Relaxed point defects in NaSr3IrO6 (R-3c)

Each is one defect in a periodic cell, named by the atoms that it adds and removes. Nearby atoms may have rearranged, and its site needn't be the most stable one. Unless it was free, the lattice is the bulk crystal's, which may come from another functional.

One O vacancy (Ir6Na6O35Sr18, net moment 12 μB), relaxed in r2SCAN:
65
Lattice="-9.621 0.0298 0.06 4.7847 8.3469 -0.06 -14.3341 -8.2758 -11.4079" pbc="T T T"
O -15.345 -3.964 -10.664
O -12.75 -2.923 -10.676
O -14.999 -1.201 -10.657
Sr -12.994 -5.486 -10.475
Sr -17.453 -2.446 -10.47
Sr -12.647 -0.143 -10.485
Na -19.169 -5.516 -10.436
O -10.191 -1.431 -10.305
O -17.581 0.297 -10.303
O -15.31 -6.952 -10.225
Ir -14.377 -2.724 -9.497
O -18.492 -3.998 -8.754
O -13.419 1.496 -8.78
O -11.126 -5.667 -8.746
Sr -16.196 -5.212 -8.664
Na -9.529 0.028 -8.667
Sr -11.253 -2.939 -8.613
Sr -15.738 0.094 -8.56
O -13.792 -4.3 -8.323
O -16 -2.503 -8.331
O -13.404 -1.488 -8.35
Ir -19.13 -5.48 -7.559
O -10.575 -1.087 -6.912
O -7.993 -0.047 -6.938
Sr -8.19 -2.724 -6.667
Sr -7.705 2.712 -6.666
Na -14.389 -2.785 -6.622
Sr -12.787 0.239 -6.605
O -5.414 1.366 -6.475
O -12.685 2.977 -6.497
O -10.449 -4.121 -6.447
Ir -9.608 0.111 -5.752
O -8.615 4.312 -4.96
O -6.363 -2.955 -4.931
O -13.787 -1.227 -4.933
Sr -6.513 -0.176 -4.777
Na -4.764 2.874 -4.793
Sr -11.286 -2.497 -4.713
O -8.683 1.393 -4.652
Sr -10.985 2.855 -4.652
O -11.23 0.28 -4.551
O -8.919 -1.489 -4.524
Ir -4.78 -2.75 -3.801
O -5.777 1.549 -3.057
O -3.193 2.634 -3.082
O -5.471 4.327 -3.057
Sr -3.448 0.045 -2.88
Sr -3.088 5.396 -2.861
Na -9.601 0.014 -2.845
Sr -7.896 3.066 -2.821
O -5.766 -1.43 -2.65
O -0.635 4.102 -2.668
O -8.033 5.829 -2.675
Ir -4.816 2.814 -1.905
O -3.859 7.073 -1.181
O -1.591 -0.184 -1.137
O -8.988 1.532 -1.146
Sr -1.72 2.578 -0.975
Na -0.024 5.614 -0.978
Sr -6.523 0.238 -0.932
Sr -6.189 5.584 -0.929
O -4.158 1.301 -0.754
O -3.86 4.081 -0.763
O -6.431 2.997 -0.727
Ir -9.626 0.038 0.038
